Relaxed structures: MgScGaC2

In MgScGaC2, every Mg atom was replaced by Ca, Cu, Zn or Cd. Each began in the structure of MgScGaC2, and the atoms and the lattice relaxed within its symmetry.

MgScGaC2 (P-4m2), relaxed in LDA (GPAW):
{"group": "P-4m2", "cell": {"a": 3.73, "c": 4.999}, "sites": [["C", "2g", 0, 0.5, 0.7353], ["Ga", "1a", 0, 0, 0], ["Mg", "1d", 0, 0, 0.5], ["Sc", "1c", 0.5, 0.5, 0.5]]}

MgScGaC2 (P-4m2), relaxed in r2SCAN (VASP):
{"group": "P-4m2", "cell": {"a": 3.795, "c": 5.053}, "sites": [["C", "2g", 0, 0.5, 0.7341], ["Ga", "1a", 0, 0, 0], ["Mg", "1d", 0, 0, 0.5], ["Sc", "1c", 0.5, 0.5, 0.5]]}

MgScGaC2 (P-4m2), relaxed in PBE (SIESTA):
{"group": "P-4m2", "cell": {"a": 3.842, "c": 5.117}, "sites": [["C", "2g", 0, 0.5, 0.7299], ["Ga", "1a", 0, 0, 0], ["Mg", "1d", 0, 0, 0.5], ["Sc", "1c", 0.5, 0.5, 0.5]]}

CaScGaC2 (P-4m2), unstable to distortion according to a learned potential, relaxed in LDA (GPAW):
{"group": "P-4m2", "cell": {"a": 3.887, "c": 5.242}, "sites": [["C", "2g", 0, 0.5, 0.7473], ["Ca", "1d", 0, 0, 0.5], ["Ga", "1a", 0, 0, 0], ["Sc", "1c", 0.5, 0.5, 0.5]]}

CuScGaC2 (P-4m2), unstable to distortion according to a learned potential, relaxed in LDA (GPAW):
{"group": "P-4m2", "cell": {"a": 3.688, "c": 4.682}, "sites": [["C", "2g", 0, 0.5, 0.7419], ["Cu", "1d", 0, 0, 0.5], ["Ga", "1a", 0, 0, 0], ["Sc", "1c", 0.5, 0.5, 0.5]]}

ZnScGaC2 (P-4m2), unstable to distortion according to a learned potential, relaxed in PBEsol (VASP):
{"group": "P-4m2", "cell": {"a": 3.706, "c": 4.966}, "sites": [["C", "2g", 0, 0.5, 0.7385], ["Ga", "1a", 0, 0, 0], ["Sc", "1c", 0.5, 0.5, 0.5], ["Zn", "1d", 0, 0, 0.5]]}

ZnScGaC2 (P-4m2), unstable to distortion according to a learned potential, relaxed in LDA (GPAW):
{"group": "P-4m2", "cell": {"a": 3.662, "c": 4.925}, "sites": [["C", "2g", 0, 0.5, 0.7365], ["Ga", "1a", 0, 0, 0], ["Sc", "1c", 0.5, 0.5, 0.5], ["Zn", "1d", 0, 0, 0.5]]}

CdScGaC2 (P-4m2), unstable to distortion according to a learned potential, relaxed in PBEsol (VASP):
{"group": "P-4m2", "cell": {"a": 3.872, "c": 5.177}, "sites": [["C", "2g", 0, 0.5, 0.743], ["Cd", "1d", 0, 0, 0.5], ["Ga", "1a", 0, 0, 0], ["Sc", "1c", 0.5, 0.5, 0.5]]}

CdScGaC2 (P-4m2), unstable to distortion according to a learned potential, relaxed in LDA (GPAW):
{"group": "P-4m2", "cell": {"a": 3.82, "c": 5.114}, "sites": [["C", "2g", 0, 0.5, 0.7423], ["Cd", "1d", 0, 0, 0.5], ["Ga", "1a", 0, 0, 0], ["Sc", "1c", 0.5, 0.5, 0.5]]}

CdScGaC2 (P-4m2), unstable to distortion according to a learned potential, relaxed in r2SCAN (VASP):
{"group": "P-4m2", "cell": {"a": 3.902, "c": 5.195}, "sites": [["C", "2g", 0, 0.5, 0.7436], ["Cd", "1d", 0, 0, 0.5], ["Ga", "1a", 0, 0, 0], ["Sc", "1c", 0.5, 0.5, 0.5]]}

CdScGaC2 (P-4m2), unstable to distortion according to a learned potential, relaxed in PBE (SIESTA):
{"group": "P-4m2", "cell": {"a": 3.948, "c": 5.298}, "sites": [["C", "2g", 0, 0.5, 0.7354], ["Cd", "1d", 0, 0, 0.5], ["Ga", "1a", 0, 0, 0], ["Sc", "1c", 0.5, 0.5, 0.5]]}

CdScGaC2 (P-4m2), held on the lattice of MgScGaC2, relaxed in PBEsol (VASP):
{"group": "P-4m2", "cell": {"a": 3.775, "c": 5.043}, "sites": [["C", "2g", 0, 0.5, 0.753], ["Cd", "1d", 0, 0, 0.5], ["Ga", "1a", 0, 0, 0], ["Sc", "1c", 0.5, 0.5, 0.5]]}

CdScGaC2 (P-4m2), held on the lattice of MgScGaC2, relaxed in LDA (GPAW):
{"group": "P-4m2", "cell": {"a": 3.731, "c": 5.001}, "sites": [["C", "2g", 0, 0.5, 0.7506], ["Cd", "1d", 0, 0, 0.5], ["Ga", "1a", 0, 0, 0], ["Sc", "1c", 0.5, 0.5, 0.5]]}
